Relaxed point defects in Mg2SnGeN4 (Pmn21)

Each is one defect in a periodic cell, named by the atoms that it adds and removes. Nearby atoms may have rearranged, and its site needn't be the most stable one. Unless it was free, the lattice is the bulk crystal's, which may come from another functional.

One interstitial Zn atom (Ge8Mg16N32Sn8Zn), relaxed in r2SCAN:
65
Lattice="6.5318 5.8556 -5.3288 6.5318 -5.8556 -5.3288 -6.5318 5.8556 -5.3288" pbc="T T T"
Mg 4.925 4.9 -13.333
Ge 3.309 7.779 -13.307
N 3.284 3.727 -12.77
N 6.53 3.907 -12.555
N 4.755 6.814 -12.57
Mg 1.664 0.756 -10.953
Mg 11.459 0.958 -10.734
Sn 3.365 3.874 -10.734
Ge 6.558 3.868 -10.687
Mg 4.861 0.97 -10.635
Mg 8.177 0.979 -10.649
Mg 1.621 6.79 -10.634
Mg 4.916 6.819 -10.477
N 6.51 2.085 -10.081
N 1.505 4.724 -10.089
N 0.005 7.946 -10.069
N 5.047 4.795 -10.038
N 3.124 1.943 -9.859
N 9.859 1.897 -9.861
N 3.225 7.769 -9.889
Zn 1.239 2.678 -9.519
Mg 1.648 -0.97 -7.951
Mg 4.778 -0.91 -8.043
Mg 8.242 -0.908 -8.038
Sn 6.56 2.002 -8.004
Mg 4.895 4.839 -7.969
Mg -1.605 4.852 -7.969
Ge 3.243 7.773 -8.025
Sn -0.001 7.863 -7.997
Ge 3.258 1.907 -7.887
Mg 1.588 4.871 -7.884
Sn 0.02 1.953 -7.628
N 6.508 -1.706 -7.495
N 4.742 6.815 -7.509
N 3.262 -2.162 -7.403
N 4.834 1.04 -7.414
N 8.289 1.034 -7.383
N -3.239 3.711 -7.423
N 3.25 3.725 -7.412
N -1.718 6.866 -7.394
N 1.71 6.865 -7.406
N 6.544 3.897 -7.211
N 1.871 0.905 -7.121
N -0.036 3.955 -7.037
N 6.572 -3.727 -5.662
Ge 6.418 -1.819 -5.672
Sn -3.263 3.788 -5.353
Sn 3.263 -2.064 -5.34
Mg 4.902 0.98 -5.34
Sn 3.276 3.863 -5.338
Ge 6.537 3.873 -5.341
Ge -0.018 3.959 -5.205
Mg 1.661 0.944 -5.068
N 4.988 -1.022 -4.777
N 5.027 4.846 -4.754
N 1.541 -1.111 -4.725
N -4.989 4.794 -4.738
N -1.62 4.868 -4.731
N 1.578 4.877 -4.738
N 3.339 1.987 -4.573
N 0.002 2.156 -4.648
Mg 1.656 -1.065 -2.695
Ge 3.318 1.936 -2.728
Sn -0.004 2.057 -2.524
N 1.808 0.932 -2.316

One interstitial Zn atom (Ge8Mg16N32Sn8Zn, charge +1, atomic moments summing to 0.7 μB), loosely relaxed in r2SCAN:
65
Lattice="6.5318 5.8556 -5.3288 6.5318 -5.8556 -5.3288 -6.5318 5.8556 -5.3288" pbc="T T T"
Mg 4.795 4.845 -13.173
N 3.212 3.707 -12.727
N 4.793 6.891 -12.737
N 6.531 3.931 -12.591
Mg 1.765 1.039 -10.811
Mg 11.299 1.039 -10.81
Mg 4.92 0.978 -10.676
Mg 8.143 0.977 -10.676
Sn 3.258 3.831 -10.652
Ge 6.531 3.905 -10.705
Mg 1.628 6.801 -10.673
Mg 4.893 6.838 -10.641
N 0 2.048 -10.057
N 6.531 2.124 -10.123
N 1.518 4.807 -10.077
N 4.998 4.839 -10.123
N 0 7.929 -10.101
N 3.298 1.936 -9.893
N 9.765 1.936 -9.893
N 3.243 7.816 -9.924
Zn 0.001 0.084 -9.314
Sn 6.532 1.974 -8.055
Ge 3.26 7.81 -8.059
Mg 4.907 -0.974 -7.98
Mg 8.156 -0.974 -7.98
Ge 3.282 1.948 -8.022
Ge 9.781 1.948 -8.021
Mg -1.655 4.918 -8.004
Mg 1.654 4.918 -8.004
Mg 4.898 4.867 -8.037
Sn 0 7.875 -8.02
Sn -0.001 2.136 -7.868
Mg 1.736 -1.011 -7.844
N 4.799 6.86 -7.508
N 3.32 -2.149 -7.398
N 1.738 1.035 -7.409
N 4.8 1.01 -7.42
N 8.263 1.01 -7.42
N -3.268 3.744 -7.44
N 3.267 3.744 -7.44
N -1.741 6.893 -7.432
N 1.741 6.893 -7.432
N 6.531 3.884 -7.287
N 6.531 -1.965 -7.232
N -0.001 4.03 -7.203
Ge 6.531 -1.976 -5.366
Ge 6.531 3.79 -5.446
Sn -3.247 3.856 -5.362
Sn 3.246 3.857 -5.362
Sn 3.274 -2.025 -5.323
Mg 4.903 0.946 -5.345
Mg 1.638 0.983 -5.312
Ge -0.001 3.961 -5.327
N 1.533 -1.016 -4.795
N -0.001 2.15 -4.808
N -5.046 4.85 -4.76
N 5.046 4.85 -4.759
N 5.013 -1.048 -4.748
N -1.537 4.861 -4.731
N 1.535 4.86 -4.731
N 3.288 1.961 -4.596
Mg 1.633 -0.988 -2.708
Sn 0 2.021 -2.732
Ge 3.272 1.954 -2.731
N 1.733 1.005 -2.18

One interstitial Zn atom (Ge20Mg40N80Sn20Zn, charge +2), relaxed in r2SCAN:
161
Lattice="-13.0637 0 0 -6.5318 -5.8556 10.6576 -6.5318 11.7113 5.3288" pbc="T T T"
Ge -3.266 1.936 2.625
Sn -13.055 2.015 2.647
Sn -6.539 2.016 2.648
Mg -14.698 -0.975 2.653
Mg -11.42 -0.97 2.681
Mg -8.173 -0.969 2.68
Mg -4.896 -0.975 2.654
Ge -9.797 1.946 2.652
Mg -14.696 4.87 2.681
Mg -11.419 4.877 2.673
Mg -8.177 4.877 2.674
Mg -4.9 4.87 2.68
N -14.792 1.012 3.22
N -4.802 1.012 3.22
N -9.798 3.731 3.248
N -3.266 3.72 3.216
N -14.807 6.853 3.244
N -11.325 6.884 3.247
N -8.267 6.884 3.248
N -4.785 6.853 3.244
N -11.33 1.016 3.257
N -8.264 1.016 3.257
N -13.055 3.911 3.426
N -6.54 3.911 3.427
Sn -16.329 -2.016 5.305
Sn -9.797 -2.02 5.309
Ge -13.075 -1.943 5.298
Ge -6.519 -1.943 5.298
Mg -14.681 0.963 5.311
Mg -11.434 0.967 5.347
Mg -8.16 0.967 5.347
Mg -4.914 0.963 5.311
Sn -16.329 3.815 5.291
Sn -9.798 3.823 5.324
Ge -13.06 3.893 5.296
Ge -6.536 3.894 5.296
Mg -17.963 6.807 5.331
Mg -14.694 6.807 5.33
Mg -11.434 6.804 5.338
Mg -8.159 6.804 5.339
Sn -16.329 9.681 5.31
Ge -13.098 9.734 5.331
Sn -9.798 9.664 5.339
Ge -6.495 9.733 5.334
N -14.598 -1.02 5.909
N -11.524 -1.046 5.921
N -8.07 -1.046 5.921
N -4.996 -1.019 5.909
N -13.066 2.115 5.912
N -6.529 2.115 5.913
N -18.057 4.816 5.886
N -14.601 4.816 5.886
N -11.534 4.819 5.919
N -8.061 4.819 5.918
N -13.062 7.952 5.902
N -6.531 7.951 5.905
N -18.048 10.683 5.929
N -14.609 10.683 5.928
N -11.542 10.677 5.871
N -8.053 10.677 5.868
N -16.329 1.909 6.055
N -9.797 1.928 6.11
N -16.329 7.784 6.077
N -9.797 7.77 6.095
Ge -16.329 1.907 7.916
Ge -16.328 7.804 7.938
Ge -16.331 -3.899 7.971
Sn -13.082 -3.835 7.975
Sn -6.517 -3.837 7.974
Mg -17.959 -0.976 8
Mg -14.703 -0.976 8
Mg -11.444 -0.935 8.013
Mg -8.153 -0.936 8.013
Sn -13.071 2.039 7.986
Ge -9.797 1.961 7.979
Sn -6.524 2.039 7.986
Mg -17.955 4.889 7.956
Mg -14.702 4.888 7.955
Mg -11.43 4.885 8.008
Mg -8.163 4.885 8.007
Ge -9.796 7.801 7.97
Sn -19.613 7.879 7.967
Sn -13.042 7.879 7.965
Ge -9.802 -3.768 8.066
N -16.329 3.713 8.487
N -17.866 6.876 8.531
N -14.788 6.876 8.528
N -16.331 -2.12 8.573
N -9.798 -2.032 8.622
N -17.863 1.022 8.572
N -14.795 1.022 8.573
N -11.339 1.047 8.587
N -8.254 1.046 8.587
N -9.796 3.747 8.582
N -11.325 6.875 8.579
N -8.266 6.874 8.58
N -16.328 9.573 8.575
N -9.797 9.59 8.554
N -13.056 -1.945 8.759
N -6.541 -1.948 8.759
N -19.564 3.943 8.791
N -13.092 3.943 8.791
N -19.593 9.772 8.756
N -13.064 9.772 8.755
Sn -16.33 3.672 10.518
Mg -14.589 6.888 10.547
Ge -19.594 -1.961 10.636
Sn -16.331 -2.037 10.649
Ge -13.068 -1.96 10.636
Mg -18.067 6.885 10.553
Mg -17.966 -4.892 10.674
Mg -14.695 -4.891 10.674
Mg -11.438 -4.885 10.676
Mg -8.16 -4.885 10.675
Sn -9.799 -1.978 10.713
Mg -17.983 0.933 10.659
Mg -14.676 0.933 10.659
Mg -11.444 0.987 10.672
Mg -8.151 0.987 10.672
Sn -9.797 3.836 10.651
Ge -19.592 3.92 10.655
Ge -13.065 3.919 10.655
Mg -21.241 6.834 10.665
Mg -11.416 6.832 10.664
N -19.599 -3.745 11.225
N -13.061 -3.744 11.226
N -21.109 -1.006 11.247
N -18.064 -1.038 11.24
N -14.598 -1.038 11.241
N -11.552 -1.006 11.247
N -19.57 2.144 11.246
N -13.088 2.143 11.246
N -19.617 7.984 11.233
N -13.04 7.984 11.233
N -21.116 4.848 11.253
N -11.541 4.847 11.253
N -17.959 4.853 11.275
N -14.696 4.852 11.272
N -16.331 -3.929 11.436
N -9.798 -3.911 11.402
N -16.33 1.87 11.422
N -9.797 1.942 11.428
N -22.861 7.802 11.429
N -16.329 7.751 11.464
Zn -16.317 5.822 12.124
Ge -22.86 1.941 13.3
Ge -16.328 1.947 13.295
Sn -19.614 1.982 13.319
Sn -13.042 1.98 13.319
Mg -21.264 4.883 13.337
Mg -11.393 4.882 13.337
Mg -18.086 4.799 13.516
Mg -14.57 4.795 13.526
N -22.86 3.723 13.898
N -16.329 3.762 13.888
N -24.393 6.872 13.908
N -21.331 6.872 13.909
N -17.831 6.864 13.87
N -14.834 6.86 13.867
N -19.689 3.862 14.122
N -12.965 3.859 14.125
